Relaxed structures: I41/amd Mo2N(100) on P-6m2 WN(10-10)

1 cell of Mo2N(100) on 4 of WN(10-10), with [010] along [1-21-3]; the film is strained by +2.5% and −4.8% in the plane and +0.0% along its normal. The learned potential PET-MAD placed the film on the substrate, for up to three pairs of terminations. DFT then relaxed up to 6 Å on each side of the interface, with the rest of the substrate held and the rest of the film rigid, and the same atoms of each slab alone.

The interface (24 Mo, 32 N and 20 W atoms), relaxed in r2SCAN+rVV10:
76
Lattice="2.8449 2.8878 0 -5.6898 5.7755 0 0 0 38.4" pbc="T T F"
W 0 2.885 7.541
W -2.845 5.773 7.541
W 0 5.773 7.541
W -2.844 8.661 7.541
N -1.422 4.33 8.253
N 1.423 4.33 8.253
N -4.266 7.217 8.253
N -1.422 7.217 8.253
W -1.424 2.886 9.907
W 1.421 2.886 9.907
W -4.269 5.774 9.907
W -1.424 5.774 9.907
N 0 1.445 10.752
N -2.845 4.333 10.752
N 0 4.333 10.752
N -2.845 7.221 10.752
W 0 0 12.386
W -2.845 2.888 12.386
W 0 2.888 12.386
W -2.845 5.776 12.386
N -1.422 1.444 13.207
N 1.422 1.444 13.207
N -4.267 4.332 13.207
N -1.422 4.332 13.207
W -1.423 2.888 14.891
W 1.457 2.917 14.872
W -1.457 5.747 14.873
W -4.267 5.776 14.874
N 0.026 1.518 15.639
N -2.871 4.258 15.639
N -2.845 7.219 15.596
N 0 4.332 15.66
W -5.681 5.769 17.202
W -2.853 5.782 17.202
W 0.011 2.896 17.36
W -0.011 5.768 17.36
N -1.384 1.43 17.983
N -1.461 4.345 17.983
N -4.249 7.203 18.044
N -1.441 7.236 18.044
Mo -1.234 4.157 20.002
Mo 1.235 4.506 20.002
N 2.727 2.998 20.107
N -2.727 5.665 20.108
Mo -4.274 4.344 20.233
Mo -4.261 7.207 20.233
Mo 0.1 2.778 22.228
Mo -2.944 2.997 22.23
N -1.38 4.297 22.19
N 1.381 4.364 22.189
Mo -2.887 5.822 22.199
Mo -2.801 8.614 22.198
Mo -1.414 4.327 24.348
Mo 1.413 4.337 24.348
N -5.621 5.706 24.348
N -2.915 5.846 24.348
Mo 1.308 1.561 24.351
Mo -1.308 7.101 24.353
Mo 0.11 2.777 26.435
Mo -2.95 2.997 26.437
Mo -2.843 5.778 26.427
Mo -2.848 8.658 26.428
N -1.363 4.273 26.529
N 1.362 4.391 26.528
N -5.617 5.71 28.544
N -2.918 5.84 28.543
Mo 1.277 1.595 28.579
Mo -1.274 7.062 28.584
Mo -1.441 1.472 28.668
Mo -1.406 4.299 28.671
Mo -0.038 2.927 30.627
Mo -5.593 5.677 30.551
Mo 0.045 5.72 30.628
Mo -2.935 5.864 30.55
N -1.309 1.338 30.954
N -1.53 4.423 30.956

The strained slab of I41/amd Mo2N(100) alone (24 Mo and 12 N atoms), relaxed in r2SCAN+rVV10:
36
Lattice="2.8449 2.8878 0 -5.6898 5.7755 0 0 0 25.6" pbc="T T F"
N 2.733 2.993 7.335
N -2.73 5.666 7.335
Mo -1.559 1.583 7.577
Mo -1.283 4.188 7.577
Mo -4.223 7.174 7.604
Mo -1.464 7.261 7.604
N -1.368 4.287 9.588
N 1.371 4.372 9.588
Mo -2.863 5.797 9.568
Mo -2.823 8.637 9.567
Mo 0.116 2.763 9.685
Mo -2.957 3.009 9.687
N -5.633 5.72 11.701
N -2.899 5.827 11.7
Mo -1.436 1.458 11.781
Mo 1.316 1.555 11.768
Mo -1.406 4.314 11.78
Mo -1.314 7.105 11.768
Mo 0.111 2.776 13.834
Mo -2.949 2.996 13.835
Mo -2.842 5.777 13.825
Mo -2.847 8.657 13.826
N -1.362 4.272 13.927
N 1.363 4.39 13.926
N -5.616 5.708 15.943
N -2.917 5.839 15.942
Mo 1.278 1.594 15.978
Mo -1.273 7.061 15.983
Mo -1.44 1.471 16.067
Mo -1.405 4.298 16.07
Mo -2.934 5.863 17.949
Mo -2.747 8.563 17.949
Mo -0.037 2.926 18.026
Mo 0.046 5.719 18.027
N -1.308 1.337 18.352
N -1.529 4.421 18.355
